Relaxed structures: amorphous Al50Nb35Ti15 oxide

A learned potential made each cell by melting and quenching, and DFT then relaxed it at 0 K.

A cell of the glass, with its volume free (Al18Nb12O67Ti5), relaxed in r2SCAN+rVV10:
102
Lattice="10.9953 0 0 0 10.9953 0 0 0 10.9953" pbc="T T T"
O 10.493 0.685 0.191
Al 0.288 5.267 0.3
Ti 0.612 10.349 0.251
O 1.981 5.746 0.385
O 2.57 8.843 0.352
Al 3.64 5.059 0.535
O 7.481 10.969 0.872
O 4.139 0.568 1.003
Nb 9.117 7.797 1.029
Ti 7.369 3.295 1.055
Al 3.266 2.075 1.15
Al 2.45 7.282 1.158
O 8.858 2.269 1.331
O 4.11 6.602 1.291
O 7.317 7.646 1.319
Al 5.535 7.735 1.264
O 9.931 9.531 1.297
Al 5.854 0.393 1.519
O 5.082 9.438 1.519
Al 3.337 10.029 1.464
Nb 9.107 0.469 1.618
O 3.759 3.706 1.589
O 5.992 2.233 1.748
O 10.794 4.622 1.834
O 1.696 10.884 1.751
O 7.925 4.705 2.001
O 9.711 6.933 2.489
O 1.61 7.621 2.62
O 2.968 1.863 2.955
O 10.786 0.832 3.06
Nb 9.516 4.984 3.16
O 5.565 7.672 3.232
O 6.069 10.876 3.211
O 5.404 4.75 3.311
O 3.311 9.656 3.279
O 8.456 0.496 3.545
Al 5.104 9.367 3.452
Nb 4.523 3.178 3.558
Nb 1.616 0.524 3.678
O 9.575 3.234 3.959
Al 6.161 6.204 3.952
O 7.87 6.08 4.139
Nb 2.156 8.023 4.382
O 5.646 2.129 4.479
O 1.079 9.952 4.555
Nb 9.698 1.535 4.705
O 3.041 6.429 4.685
O 10.204 5.615 4.829
Nb 6.759 0.438 4.98
O 0.873 1.964 4.953
O 3.511 3.74 5.202
O 5.346 9.832 5.169
Al 9.003 6.8 5.255
O 9.305 8.52 5.318
O 2.991 0.748 5.398
O 0.715 7.718 5.495
O 8.086 1.771 5.637
O 5.586 5.923 5.61
Al 3.875 5.432 5.81
O 3.2 8.846 5.871
O 7.673 10.196 5.948
O 10.298 0.158 5.99
Nb 10.828 9.362 6.176
Ti 3.958 10.374 6.269
Nb 2.181 2.39 6.413
O 5.577 0.668 6.732
O 7.967 6.959 6.725
O 1.096 3.897 6.94
Al 8.094 8.829 6.948
Al 6.581 5.88 7.05
O 1.205 9.386 7.516
O 3.897 5.496 7.555
O 1.729 1.313 7.775
O 6.329 4.227 7.805
O 9.67 8.908 7.783
O 3.703 2.719 7.859
O 9.08 4.002 7.902
Nb 10.79 4.653 8.129
O 10.709 6.477 8.195
O 3.64 10.311 8.189
O 6.033 6.9 8.325
O 6.932 9.459 8.32
Ti 6.319 0.354 8.357
Al 4.605 4.12 8.381
O 7.593 1.546 8.48
Al 7.634 3.285 8.63
O 3.015 7.564 9.008
Nb 2.234 9.218 9.045
Ti 3.216 1.294 9.174
Al 4.499 6.668 9.17
Al 10.113 7.835 9.214
Al 6.807 8.078 9.429
O 5.053 1.038 9.482
O 0.193 4.237 9.857
O 0.367 8.96 9.916
O 4.43 5.001 9.954
O 8.471 7.913 9.959
O 2.011 10.936 10.062
O 7.342 3.669 10.309
O 5.423 7.753 10.445
O 2.75 2.389 10.502
O 10.381 6.742 10.889

A cell of the glass, with its volume free (Al16Nb12O64Ti5), relaxed in r2SCAN+rVV10:
97
Lattice="10.5851 0 0 0 10.5851 0 0 0 10.5851" pbc="T T T"
O 0.02 0.317 0.118
Al 5.59 5.525 0.201
O 5.657 1.497 0.549
Al 3.061 3.538 0.54
O 1.435 4.143 0.51
O 9.569 5.433 0.731
O 8.001 10.526 0.686
Al 9.343 1.243 0.991
O 6.972 4.585 0.974
Al 7.999 6.098 1.136
O 4.127 4.759 1.214
Nb 4.287 8.222 1.223
O 5.708 6.834 1.51
O 3.631 10.067 1.534
O 2.978 2.158 1.632
O 8.192 7.863 1.686
O 0.302 8.951 1.731
Ti 6.858 0.778 1.98
O 7.912 2.205 2.036
O 3.062 7.247 2.147
O 10.22 1.22 2.558
Al 7.563 3.961 2.594
Al 3.486 5.611 2.657
Nb 3.517 0.867 2.802
O 5.515 8.793 2.755
Al 9.566 8.174 2.863
Al 0.537 10.3 2.869
O 7.645 5.784 2.968
O 5.379 1.162 3.136
O 10.33 6.648 3.309
Nb 6.57 7.316 3.383
O 9.249 3.842 3.484
O 2.069 4.838 3.457
O 7.435 10.565 3.555
O 2.02 0.141 3.688
O 6.275 3.662 3.787
O 4.854 6.018 3.788
Ti 0.175 5.1 3.876
O 10.009 9.55 3.936
Al 9.756 2.191 3.987
O 8.099 8.152 4.189
O 3.587 2.664 4.443
O 0.725 2.745 4.582
Al 6.016 0.238 4.685
O 4.322 10.317 4.804
Al 8.595 9.911 4.885
Nb 5.22 3.367 5.23
Ti 2.108 3.645 5.174
O 3.201 7.843 5.209
O 8.94 1.244 5.281
O 6.117 7.56 5.424
O 6.156 1.783 5.649
O 0.647 5.25 5.638
Nb 4.45 6.625 5.651
O 3.562 4.89 5.792
O 1.139 9.359 5.871
Nb 2.898 9.728 5.965
O 7.113 10.084 5.99
O 5.858 4.85 6.379
O 9.243 8.8 6.497
O 2.6 0.933 6.651
Ti 7.569 8.105 6.785
Nb 7.817 1.505 6.994
O 1.857 3.603 7.051
O 4.392 2.939 7.207
Al 0.254 8.708 7.239
O 7.857 6.427 7.311
O 7.821 3.32 7.354
Al 1.055 5.335 7.422
O 4.452 6.663 7.564
Al 7.082 4.913 7.679
O 1.126 7.212 7.693
O 3.396 8.995 7.657
Ti 4.232 4.635 7.996
O 9.183 0.952 8.054
Nb 2.755 2.083 8.109
O 6.463 0.993 8.324
O 7.247 8.841 8.436
O 10.368 4.824 8.523
O 2.566 5.527 8.537
O 0.622 9.761 8.589
Nb 2.915 7.462 8.78
Al 0.029 0.767 9.014
O 1.116 2.126 8.994
O 5.81 4.855 9.013
O 3.634 0.683 9.197
O 3.584 3.387 9.448
Nb 5.386 0.415 9.717
O 9.577 8.364 9.987
O 4.288 6.968 10.143
O 7.278 6.761 10.178
O 2.152 8.379 10.242
Nb 7.795 8.567 10.233
Nb 10.391 4.176 10.255
O 9.412 2.612 10.467
Al 0.519 9.167 10.513
O 5.706 9.299 10.51

A cell of the glass, with its volume free (Al18Nb12O67Ti5), relaxed in r2SCAN+rVV10:
102
Lattice="10.5771 0 0 0 10.5771 0 0 0 10.5771" pbc="T T T"
O 3.904 1.793 0.064
O 1.64 0.173 0.175
O 8.173 2.871 0.202
Al 2.586 9.155 0.472
O 10.256 4.565 0.679
O 9.381 7.209 0.837
O 3.704 7.743 0.827
Al 3.05 6.102 0.889
Nb 8.124 8.59 1.013
O 4.022 10.085 1.136
O 10.243 1.507 1.205
O 6.496 7.282 1.225
O 4.473 5.378 1.458
O 7.36 4.816 1.573
O 6.529 9.737 1.722
Al 8.777 3.613 1.764
O 1.551 6.303 1.787
O 1.492 8.917 1.834
O 5.604 2.656 1.856
Al 10.36 6.063 1.853
Nb 3.948 1.357 2.016
Nb 5.139 8.546 1.959
Nb 0.605 0.187 2.209
O 9.539 9.579 2.24
O 3.123 3.01 2.326
Al 4.569 4.005 2.373
O 2.332 0.686 2.821
Ti 6.909 6.247 2.838
O 9.589 4.755 2.908
O 8.113 2.501 3.018
O 7.988 7.848 2.968
Al 1.483 7.722 3.174
O 5.343 7.053 3.383
Al 6.411 2.542 3.503
O 10.403 7.044 3.459
O 5.169 1.142 3.596
O 10.41 1.131 3.745
O 4.613 9.333 3.691
O 5.68 4.209 3.843
Al 9.51 8.589 3.779
O 2.727 7.14 4.249
O 0.822 9.277 4.191
O 7.804 10.511 4.226
Ti 8.908 1.559 4.539
O 7.709 6.048 4.625
Nb 9.765 5.088 4.826
Al 4.346 7.833 4.848
Nb 6.038 10.425 4.782
O 3.311 3.961 5.009
O 0.97 5.131 5.089
O 6.814 1.961 5.239
O 9.317 3.356 5.312
Al 4.931 4.642 5.391
O 6.088 8.54 5.461
O 8.962 8.537 5.48
Al 1.832 9.916 5.547
O 2.415 1.031 5.652
Al 2.543 5.871 5.674
Al 7.525 7.487 5.704
O 4.418 6.259 5.775
O 3.401 9.07 5.997
O 9.451 0.873 6.255
Nb 2.524 2.764 6.337
O 5.264 0.482 6.432
O 9.406 5.91 6.554
O 1.797 7.061 6.827
Al 9.428 9.653 6.835
O 0.806 2.839 6.868
O 5.342 3.838 6.907
O 0.691 9.616 6.937
Ti 6.276 2.191 7.167
O 2.728 4.775 7.26
Al 4.27 9.863 7.322
Ti 9.615 2.383 7.422
O 7.291 7.003 7.388
O 7.829 10.032 7.509
O 7.838 2.888 7.554
O 3.412 2.516 8.029
Nb 1.022 8.016 8.114
O 9.61 8.195 8.109
Nb 8.973 6.231 8.319
O 5.395 9.042 8.379
O 3.062 10.548 8.359
O 9.867 4.251 8.476
Nb 4.123 4.65 8.627
O 6.165 1.185 8.748
O 4.858 6.307 8.702
Al 6.156 7.471 8.663
O 9.792 1.392 8.86
Ti 6.978 10.153 9.004
O 0.28 6.401 9.121
Nb 2.58 1.321 9.523
O 7.701 5.485 9.458
O 2.105 8.395 9.519
O 1.312 2.787 9.666
O 5.46 3.846 9.659
Nb 0.686 4.517 9.708
O 7.284 8.281 9.776
O 2.646 5.143 9.975
Al 9.09 1.386 10.467
Al 6.98 4.186 10.471
O 8.287 10.387 10.466

A cell of the glass, with its volume free (Al16Nb12O64Ti5), relaxed in r2SCAN+rVV10:
97
Lattice="10.4876 0 0 0 10.4876 0 0 0 10.4876" pbc="T T T"
O 7.195 6.644 0.079
O 1.19 1.522 0.192
Al 2.937 1.768 0.185
Nb 5.25 5.81 0.324
Nb 10.394 8.315 0.254
O 0.855 4.111 0.47
O 3.649 0.183 0.562
O 1.075 6.9 0.674
Nb 7.254 8.542 0.651
O 8.907 5.09 0.872
O 8.839 2.172 0.958
Ti 1.982 5.366 0.997
O 5.277 7.984 1.006
O 3.321 3.077 1.381
O 0.61 9.599 1.499
O 3.746 6.062 1.656
O 9.002 7.928 1.687
O 6.201 5.194 1.936
O 7.04 9.782 2.023
O 5.877 2.138 2.19
Al 7.613 2.33 2.186
Nb 8.019 5.443 2.406
O 2.846 8.771 2.734
Nb 4.191 2.514 2.917
O 1.703 5.701 2.924
O 3.001 1.044 3.118
Nb 1.417 10.274 3.113
O 8.149 3.75 3.165
Nb 3.31 7.117 3.264
O 8.207 1.3 3.501
O 7.401 7.108 3.464
Al 9.074 7.974 3.511
O 0.266 1.151 3.551
O 9.585 6.204 3.614
Al 7.233 10.339 3.642
O 3.658 4.203 3.758
O 0.188 8.726 3.944
O 0.101 3.808 4.057
O 4.87 7.288 4.16
Ti 9.536 2.39 4.435
Nb 0.677 5.532 4.535
O 8.231 9.222 4.565
O 6.007 0.354 4.734
O 5.254 2.861 4.841
O 2.093 7.187 4.81
Al 6.418 7.003 4.908
O 1.783 10.124 5.141
O 8.097 2.811 5.719
Nb 3.639 3.809 5.68
O 2 4.727 5.684
Ti 0.996 8.441 5.708
O 2.812 2.216 5.753
O 6.574 5.507 5.81
Nb 6.387 1.775 5.953
Al 1.546 1.107 6.105
O 10.46 1.948 6.071
O 0 6.839 6.064
Al 8.069 9.267 6.348
O 6.885 7.939 6.443
O 4.419 6.811 6.741
Al 7.696 4.458 6.763
O 9.588 4.592 6.768
O 9.776 9.376 6.862
O 7.269 0.196 7.097
O 4.974 1.514 7.176
O 2.155 8.217 7.255
O 6.514 3.303 7.427
Al 6.144 6.584 7.449
Al 9.988 2.974 7.573
O 3.941 4.337 7.551
Al 10.438 5.966 7.65
O 1.517 0.369 7.665
O 1.678 5.673 8.018
O 7.505 5.68 8.122
Nb 3.277 6.754 8.173
Al 10.32 10.416 8.205
Ti 5.835 0.294 8.428
O 1.026 3.18 8.401
Al 2.364 9.518 8.471
O 4.097 9.989 8.546
O 9.621 1.464 8.651
Al 5.219 3.023 8.672
Al 2.503 4.026 8.701
O 5.166 6.784 9.012
O 9.146 3.869 9.115
O 9.801 6.673 9.137
O 3.514 2.637 9.277
O 0.718 9.347 9.334
O 6.033 1.613 9.504
Al 8.48 5.537 9.627
O 2.994 8.13 9.62
O 6.214 9.44 9.742
O 5.638 4.277 9.944
O 3.176 5.343 9.898
O 8.717 9.066 9.975
Nb 10.206 2.633 10.287
Ti 4.37 9.196 10.376

A cell of the glass, with its volume free (Al18Nb12O67Ti5), relaxed in r2SCAN+rVV10:
102
Lattice="10.5982 0 0 0 10.5982 0 0 0 10.5982" pbc="T T T"
Al 5.206 0.02 0.208
O 3.82 5.88 0.204
O 8.488 8.703 0.378
Al 7.868 10.515 0.361
Nb 10.157 7.946 0.518
O 6.593 1.322 0.608
Al 2.84 1.948 0.643
O 6.117 7.341 0.681
O 10.221 3.02 0.83
O 8.791 6.11 0.753
O 0.368 9.649 0.95
Ti 10.483 0.759 1.027
O 4.925 3.441 1.103
Nb 3.995 7.61 1.084
O 3.923 0.779 1.308
Nb 7.02 3.142 1.313
O 2.17 7.624 1.357
O 0.597 5.071 1.708
Al 7.319 6.482 1.661
O 8.714 0.368 1.883
O 2.35 3.094 1.875
O 6.761 4.879 2.019
O 5.744 9.958 2.05
Al 0.645 3.363 2.252
O 10.355 7.416 2.395
Al 1.374 6.489 2.498
O 0.568 1.351 2.601
Ti 3.858 3.904 2.573
O 8.274 2.814 2.666
O 2.965 5.518 2.829
O 4.728 7.618 2.908
O 7.614 7.658 2.979
Nb 4.398 0.441 3.184
Al 7.979 1.001 3.421
Al 6.431 8.938 3.379
O 6.198 1.597 3.585
O 2.795 10.045 3.576
O 3.924 2.277 3.706
O 9.173 5.6 3.928
Al 9.201 7.443 3.897
O 0.253 3.382 3.98
O 4.862 4.596 3.988
O 2.011 7.302 4.074
Al 0.233 1.615 4.332
O 7.645 10.023 4.291
Nb 4.021 6.43 4.399
O 10.48 8.817 4.415
O 5.168 9.74 4.432
Nb 8.856 3.874 4.468
O 9.11 1.589 4.681
Al 5.531 2.992 4.65
Nb 1.603 9.071 4.836
O 7.114 3.687 4.923
O 1.352 0.694 5.269
O 5.69 6.821 5.251
O 8.478 7.435 5.58
O 3.286 5.52 5.903
O 3.554 8.039 5.874
Al 4.752 9.349 6.093
Al 7.523 10.32 6.061
O 4.637 3.025 6.174
O 9.382 3.952 6.302
O 1.418 3.97 6.55
O 6.399 9.043 6.611
O 3.82 0.087 6.706
O 6.442 1.027 6.704
Al 3.165 3.867 6.729
Nb 7.086 7.038 6.685
O 1.391 9.305 6.788
Al 2.092 0.602 6.863
O 0.311 6.585 7.07
O 8.924 10.318 7.082
O 7.037 5.272 7.184
Nb 0.006 4.785 7.416
Ti 3.696 6.761 7.45
O 2.866 2.192 7.59
Nb 5.024 1.666 7.705
Al 0.936 7.964 7.944
O 0.763 1.075 8.003
O 3.716 4.902 8.158
O 5.237 7.403 8.151
O 2.513 7.453 8.488
O 7.791 7.574 8.474
Ti 9.977 10.516 8.451
O 5.902 3.139 8.688
Al 7.31 4.416 8.748
O 9.063 4.923 8.753
Al 1.647 2.377 8.989
O 0.661 3.874 9.088
O 10.55 8.864 9.064
O 4.63 0.789 9.265
Ti 6.456 7.996 9.556
O 6.171 5.381 9.717
Nb 4.543 4.473 9.84
O 3.152 3.031 9.904
O 6.585 9.801 9.891
O 9.201 0.612 9.954
O 0.277 6.473 10.076
O 8.001 3.655 10.424
O 1.401 1.332 10.476
Nb 9.946 4.747 10.588
O 4.226 9.014 10.566

A cell of the glass, with its volume free (Al16Nb12O66Ti6), relaxed in r2SCAN+rVV10:
100
Lattice="10.6921 0 0 0 10.6921 0 0 0 10.6921" pbc="T T T"
Nb 0.473 0.727 0.07
Nb 3.984 2.137 0.149
O 0.085 6.307 0.099
O 7.065 9.969 0.12
O 1.981 2.012 0.517
O 4.775 3.777 0.5
O 7.874 3.003 0.583
O 3.143 6.564 0.643
Al 1.133 3.626 0.676
Al 9.173 7.153 0.743
Ti 1.361 7.346 0.889
Al 4.314 7.948 0.988
O 5.472 6.506 1.395
Ti 4.037 5.12 1.497
O 2.722 8.766 1.575
O 3.843 0.82 1.687
O 0.744 10.513 1.695
O 2.47 4.256 1.778
O 8.748 5.676 1.837
O 7.767 7.859 1.88
O 10.493 8.026 1.924
Nb 7.031 9.57 1.932
Ti 8.823 3.599 2.099
O 0.093 3.988 2.148
O 5.277 9.005 2.078
O 8.814 10.253 2.487
Nb 6.987 5.97 2.578
Nb 2.774 10.324 2.643
O 1.639 6.474 2.884
O 7.252 4.166 2.964
O 8.991 2.153 3.054
Al 1.329 4.712 3.206
O 4.805 4.872 3.203
Ti 10.351 9.406 3.218
O 6.631 0.177 3.488
O 1.828 1.141 3.542
Al 8.392 0.762 3.932
O 1.466 9.187 3.935
O 3.847 10.039 4.164
O 2.521 3.845 4.281
O 7.004 6.691 4.255
Al 5.21 0.478 4.503
Ti 0.997 7.119 4.494
O 4.427 2.056 4.707
O 10.053 8.039 4.685
O 9.716 10.527 4.738
O 0.426 5.317 4.76
Nb 4.538 4.094 4.914
Nb 2.088 2.108 5.064
O 7.672 1.515 5.396
O 0.41 2.593 5.499
O 2.438 7.435 5.575
O 6.182 3.941 5.702
O 4.266 5.717 5.773
Al 7.206 7.327 5.839
Ti 2.356 9.35 5.842
O 7.861 8.991 5.923
Al 10.622 4.214 6.072
Al 9.659 9.345 6.11
O 5.326 0.026 6.193
O 8.905 4.038 6.222
O 2.659 0.617 6.254
O 0.783 9.415 6.449
O 5.638 7.965 6.45
Nb 7.573 2.835 6.635
O 3.239 3.159 6.673
Al 6.421 9.538 6.81
O 7.901 6.431 7.148
Nb 4.035 6.883 7.259
Nb 4.196 1.454 7.351
O 5.819 2.129 7.526
O 0.828 4.278 7.547
O 3.144 8.618 7.604
O 9.547 9.422 7.946
O 8.496 1.833 8.022
O 3.083 5.611 8.107
O 0.044 6.794 8.084
Al 2.434 3.949 8.265
O 5.478 6.41 8.526
O 6.842 9.869 8.468
O 4.103 0.03 8.63
O 7.123 3.868 8.667
Nb 7.235 5.749 8.736
Al 10.588 8.266 8.918
O 3.389 2.528 8.996
Al 0.284 5.354 9.01
O 9.433 4.493 9.24
Al 2.86 9.401 9.223
Al 8.468 9.847 9.385
O 1.574 0.031 9.477
Nb 8.753 2.807 9.646
Al 5.573 10.207 9.702
O 1.598 4.41 9.854
O 1.507 8.314 9.89
O 9.343 0.608 10.081
O 7.861 6.521 10.247
O 4.384 8.914 10.178
O 9.408 8.566 10.253
O 5.44 1.188 10.359
O 10.461 2.627 10.664
